Relaxed structures: Pm-3m TiRe(100) on Ccce AuSn4(010)

9 cells of TiRe(100) on 2 of AuSn4(010), with [001] along [101]; the film is strained by −0.6% and −0.8% in the plane and +1.0% along its normal. The learned potential PET-MAD placed the film on the substrate, for up to three pairs of terminations. DFT then relaxed up to 6 Å on each side of the interface, with the rest of the substrate held and the rest of the film rigid, and the same atoms of each slab alone.

The interface (8 Au, 36 Re, 32 Sn and 36 Ti atoms), relaxed in r2SCAN+rVV10:
112
Lattice="6.5157 6.5326 0 -6.5157 6.5326 0 0 0 35.84" pbc="T T F"
Au -0.003 6.525 6.765
Au -0.003 13.058 6.765
Sn -4.662 4.697 7.146
Sn 1.854 4.697 7.146
Sn 1.807 1.851 7.206
Sn -1.818 4.671 7.21
Sn -1.86 8.356 7.15
Sn 1.807 8.383 7.206
Sn 4.655 8.356 7.15
Sn -1.818 11.204 7.21
Sn 1.076 1.083 10.011
Sn -2.182 2.194 10.042
Sn -4.335 4.349 10.043
Sn 2.18 4.349 10.043
Sn -1.073 5.458 10.012
Sn 5.443 5.458 10.012
Sn 1.076 7.616 10.011
Sn -2.182 8.726 10.042
Au 0 3.266 11.565
Au -3.258 6.533 11.565
Au 3.258 6.533 11.565
Au 0 9.799 11.565
Sn -5.405 5.455 13.207
Sn -1.064 1.098 13.285
Sn -1.081 5.431 13.288
Sn 1.125 7.611 13.254
Sn -3.237 3.263 13.697
Sn 3.308 5.233 13.897
Sn -3.219 7.844 13.886
Sn 1.225 3.284 13.96
Sn -1.131 9.782 14.012
Au -3.104 3.255 16.34
Sn 1.088 11.885 16.337
Sn 1.106 7.73 16.423
Sn -1.114 1.148 16.563
Sn -1.135 5.365 16.587
Sn 3.364 5.481 16.745
Sn -3.172 7.586 16.728
Au -0.774 9.802 16.68
Sn 1.099 3.258 16.809
Re -3.381 5.219 18.382
Re 1.103 5.546 18.357
Re -5.412 7.503 18.374
Re -1 7.616 18.422
Re 3.198 7.846 18.407
Re -3.112 9.798 18.376
Re 1.463 9.843 18.387
Re -0.962 11.978 18.423
Re -1.176 3.249 18.459
Ti 1.146 3.269 19.853
Ti -1.041 5.439 19.927
Ti 3.311 5.456 19.874
Ti -3.206 7.607 19.882
Ti -0.991 9.796 19.893
Ti -1.036 1.09 19.954
Ti -5.399 5.455 20.023
Ti 1.115 7.616 19.976
Ti -3.166 3.264 20.128
Re -3.199 9.799 21.431
Re -1.001 3.266 21.5
Re 1.143 5.436 21.456
Re -3.204 5.464 21.504
Re -5.37 7.634 21.467
Re -1.042 7.618 21.46
Re 3.31 7.598 21.5
Re 1.137 9.796 21.501
Re -1.045 11.973 21.47
Ti -1.025 1.084 23.043
Ti 1.153 3.267 23.015
Ti -1.025 5.448 23.036
Ti 3.311 5.434 23.02
Ti -3.202 7.63 23.022
Ti 1.136 7.615 23.041
Ti -1.037 9.796 23.022
Ti -3.196 3.264 23.08
Ti -5.379 5.447 23.051
Re -1.03 3.266 24.598
Re -3.201 5.444 24.598
Re 1.142 5.444 24.598
Re -5.373 7.621 24.598
Re -1.03 7.621 24.598
Re 3.314 7.621 24.598
Re -3.201 9.799 24.598
Re 1.142 9.799 24.598
Re -1.03 11.976 24.598
Ti -1.029 1.092 26.138
Ti -3.201 3.269 26.138
Ti 1.143 3.269 26.138
Ti -5.372 5.447 26.138
Ti -1.029 5.447 26.138
Ti 3.315 5.447 26.138
Ti -3.201 7.624 26.138
Ti 1.143 7.624 26.138
Ti -1.029 9.802 26.138
Re -1.031 3.266 27.777
Re -3.203 5.443 27.777
Re 1.141 5.443 27.777
Re -5.375 7.621 27.777
Re -1.031 7.62 27.777
Re 3.312 7.62 27.777
Re -3.203 9.798 27.777
Re 1.141 9.798 27.777
Re -1.031 11.976 27.777
Ti -1.029 1.089 29.16
Ti -3.201 3.267 29.16
Ti 1.143 3.267 29.16
Ti -5.373 5.444 29.16
Ti -1.029 5.444 29.16
Ti 3.314 5.444 29.16
Ti -3.201 7.622 29.16
Ti 1.143 7.622 29.16
Ti -1.029 9.799 29.16

The strained slab of Pm-3m TiRe(100) alone (36 Re and 36 Ti atoms), relaxed in r2SCAN+rVV10:
72
Lattice="6.5157 6.5326 0 -6.5157 6.5326 0 0 0 24" pbc="T T F"
Re 1.084 1.772 6.642
Re 4.814 5.492 6.646
Re -0.752 3.561 6.68
Re 1.486 5.101 6.671
Re -2.779 5.332 6.71
Re 3.019 7.333 6.679
Re -1.317 7.925 6.711
Re 1.254 9.367 6.707
Re -3.173 9.768 6.719
Ti -5.335 5.408 8.005
Ti -1.048 1.106 8.119
Ti -3.154 3.217 8.138
Ti -0.948 5.492 8.29
Ti 1.095 7.539 8.291
Ti -3.249 7.585 8.257
Ti -0.989 9.851 8.258
Ti 1.18 3.302 8.471
Ti 3.282 5.406 8.471
Re -3.206 5.409 9.69
Re -5.398 7.583 9.717
Re 1.179 9.802 9.691
Re -0.987 12.003 9.718
Re -1.048 3.263 9.779
Re 3.319 7.64 9.779
Re -1.057 7.65 9.775
Re -3.157 9.754 9.85
Re 1.138 5.448 9.901
Ti -1.021 1.081 11.318
Ti -3.199 3.264 11.315
Ti -5.361 5.433 11.288
Ti -3.214 7.587 11.347
Ti -0.993 9.812 11.347
Ti 1.136 3.243 11.394
Ti -1.046 5.447 11.352
Ti 3.338 5.451 11.395
Ti 1.14 7.637 11.353
Re -1.025 3.264 12.904
Re -3.197 5.441 12.904
Re 1.146 5.441 12.904
Re -5.369 7.619 12.904
Re -1.025 7.619 12.904
Re 3.318 7.619 12.904
Re -3.197 9.796 12.904
Re 1.147 9.796 12.904
Re -1.025 11.974 12.904
Ti -1.024 1.089 14.444
Ti -3.196 3.267 14.444
Ti 1.147 3.267 14.444
Ti -5.368 5.444 14.444
Ti -1.024 5.444 14.444
Ti 3.319 5.444 14.444
Ti -3.196 7.622 14.444
Ti 1.147 7.622 14.444
Ti -1.024 9.799 14.444
Re -1.027 3.263 16.084
Re -3.199 5.44 16.084
Re 1.145 5.44 16.084
Re -5.371 7.618 16.084
Re -1.027 7.618 16.084
Re 3.317 7.618 16.084
Re -3.199 9.795 16.084
Re 1.145 9.795 16.084
Re -1.027 11.973 16.084
Ti -1.025 1.086 17.466
Ti -3.197 3.264 17.466
Ti 1.147 3.264 17.466
Ti -5.369 5.441 17.466
Ti -1.025 5.441 17.466
Ti 3.319 5.441 17.466
Ti -3.197 7.619 17.466
Ti 1.147 7.619 17.466
Ti -1.025 9.796 17.466

The interface (8 Au, 36 Re, 32 Sn and 36 Ti atoms), relaxed in r2SCAN+rVV10:
112
Lattice="6.5157 6.5326 0 -6.5157 6.5326 0 0 0 35.84" pbc="T T F"
Au -0.003 6.525 6.816
Au -0.003 13.058 6.816
Sn -4.662 4.697 7.197
Sn 1.854 4.697 7.197
Sn -1.86 8.356 7.201
Sn 4.655 8.356 7.201
Sn 1.807 1.851 7.257
Sn -1.818 4.671 7.261
Sn 1.807 8.383 7.257
Sn -1.818 11.204 7.261
Sn 1.076 1.083 10.062
Sn -2.182 2.194 10.093
Sn -4.335 4.349 10.094
Sn 2.18 4.349 10.094
Sn -1.073 5.458 10.063
Sn 5.443 5.458 10.063
Sn 1.076 7.616 10.062
Sn -2.182 8.726 10.093
Au 0 3.266 11.616
Au -3.258 6.533 11.616
Au 3.258 6.533 11.616
Au 0 9.799 11.616
Sn -1.876 1.889 13.28
Sn 1.211 7.871 13.295
Sn -5.008 8.028 13.28
Sn -2.047 9.076 13.366
Sn -3.887 4.079 13.54
Sn 0.028 12.032 13.541
Sn 0.703 4.718 13.736
Sn -1.774 6.247 13.976
Sn 3.554 5.344 14.111
Sn -4.081 7.883 16.329
Sn 4.576 7.913 16.31
Sn 0.263 3.617 16.404
Sn 0.346 7.866 16.365
Sn 2.486 10.159 16.449
Sn -1.905 10.078 16.497
Sn 0.253 12.268 16.465
Au -1.924 5.762 16.716
Au 2.5 5.753 16.718
Ti 0.253 1.395 18.382
Ti 2.429 3.535 18.434
Ti -1.891 3.559 18.434
Ti -4.09 5.766 18.44
Ti 4.621 5.765 18.449
Ti -1.897 7.906 18.439
Ti 2.471 7.941 18.435
Ti 0.296 10.093 18.415
Ti 0.296 5.75 18.454
Re -1.896 10.097 19.846
Re 0.274 3.565 19.859
Re -1.898 5.744 19.874
Re 2.454 5.743 19.88
Re -4.075 7.919 19.861
Re 0.283 7.925 19.853
Re 4.626 7.924 19.873
Re 2.453 10.107 19.861
Re 0.272 12.278 19.862
Ti 0.276 1.387 21.461
Ti -1.895 3.572 21.464
Ti 2.45 3.566 21.461
Ti -4.07 5.75 21.46
Ti 0.28 5.75 21.463
Ti 4.621 5.739 21.46
Ti -1.893 7.922 21.46
Ti 2.451 7.923 21.465
Ti 0.275 10.098 21.461
Re 0.276 3.566 23.029
Re -1.896 5.745 23.033
Re 2.45 5.744 23.035
Re -4.068 7.922 23.029
Re 0.277 7.923 23.028
Re 4.621 7.921 23.03
Re -1.896 10.098 23.029
Re 2.448 10.102 23.029
Re 0.276 12.276 23.031
Ti 0.276 1.389 24.583
Ti -1.896 3.566 24.583
Ti 2.447 3.566 24.583
Ti -4.068 5.744 24.583
Ti 0.276 5.744 24.583
Ti 4.619 5.744 24.583
Ti -1.896 7.921 24.583
Ti 2.447 7.921 24.583
Ti 0.276 10.099 24.583
Re 0.276 3.567 26.149
Re -1.896 5.744 26.149
Re 2.448 5.744 26.149
Re -4.068 7.922 26.149
Re 0.276 7.922 26.149
Re 4.62 7.922 26.149
Re -1.896 10.1 26.149
Re 2.448 10.1 26.149
Re 0.276 12.277 26.149
Ti 0.279 1.391 27.699
Ti -1.893 3.568 27.699
Ti 2.451 3.568 27.699
Ti -4.065 5.746 27.699
Ti 0.279 5.746 27.699
Ti 4.623 5.746 27.699
Ti -1.893 7.923 27.699
Ti 2.451 7.923 27.699
Ti 0.279 10.101 27.699
Re 0.283 3.57 29.1
Re -1.889 5.748 29.1
Re 2.455 5.748 29.1
Re -4.061 7.925 29.1
Re 0.283 7.925 29.1
Re 4.626 7.925 29.1
Re -1.889 10.103 29.1
Re 2.454 10.103 29.1
Re 0.283 12.28 29.1

The strained slab of Pm-3m TiRe(100) alone (36 Re and 36 Ti atoms), relaxed in r2SCAN+rVV10:
72
Lattice="6.5157 6.5326 0 -6.5157 6.5326 0 0 0 24" pbc="T T F"
Ti 0.291 1.381 6.675
Ti -1.881 3.559 6.675
Ti 2.463 3.559 6.675
Ti -4.053 5.736 6.675
Ti 0.291 5.736 6.675
Ti 4.635 5.736 6.675
Ti -1.881 7.914 6.675
Ti 2.463 7.914 6.675
Ti 0.291 10.091 6.675
Re 0.289 3.559 8.055
Re -1.883 5.736 8.055
Re 2.461 5.736 8.055
Re -4.054 7.914 8.055
Re 0.289 7.914 8.055
Re 4.633 7.913 8.055
Re -1.883 10.091 8.055
Re 2.461 10.091 8.055
Re 0.289 12.269 8.055
Ti 0.289 1.381 9.692
Ti -1.883 3.559 9.692
Ti 2.461 3.559 9.692
Ti -4.054 5.736 9.692
Ti 0.289 5.736 9.692
Ti 4.633 5.736 9.692
Ti -1.883 7.914 9.692
Ti 2.461 7.914 9.692
Ti 0.289 10.091 9.692
Re 0.289 3.558 11.245
Re -1.883 5.736 11.245
Re 2.461 5.736 11.245
Re -4.054 7.913 11.245
Re 0.289 7.913 11.245
Re 4.633 7.913 11.245
Re -1.883 10.091 11.245
Re 2.461 10.091 11.245
Re 0.289 12.268 11.245
Ti 0.29 1.38 12.801
Ti -1.882 3.558 12.801
Ti 2.461 3.558 12.801
Ti -4.054 5.735 12.801
Ti 0.29 5.735 12.801
Ti 4.633 5.735 12.801
Ti -1.882 7.913 12.801
Ti 2.461 7.913 12.801
Ti 0.29 10.091 12.801
Re 0.29 3.559 14.367
Re -1.882 5.736 14.367
Re 2.462 5.736 14.367
Re -4.054 7.914 14.367
Re 0.29 7.914 14.367
Re 4.634 7.914 14.367
Re -1.882 10.091 14.367
Re 2.462 10.091 14.367
Re 0.29 12.269 14.367
Ti 0.293 1.382 15.917
Ti -1.879 3.56 15.917
Ti 2.465 3.56 15.917
Ti -4.051 5.737 15.917
Ti 0.293 5.737 15.917
Ti 4.637 5.737 15.917
Ti -1.879 7.915 15.917
Ti 2.465 7.915 15.917
Ti 0.293 10.092 15.917
Re 0.297 3.562 17.318
Re -1.875 5.739 17.318
Re 2.468 5.739 17.318
Re -4.047 7.917 17.318
Re 0.296 7.917 17.318
Re 4.64 7.917 17.318
Re -1.875 10.095 17.318
Re 2.468 10.095 17.318
Re 0.296 12.272 17.318
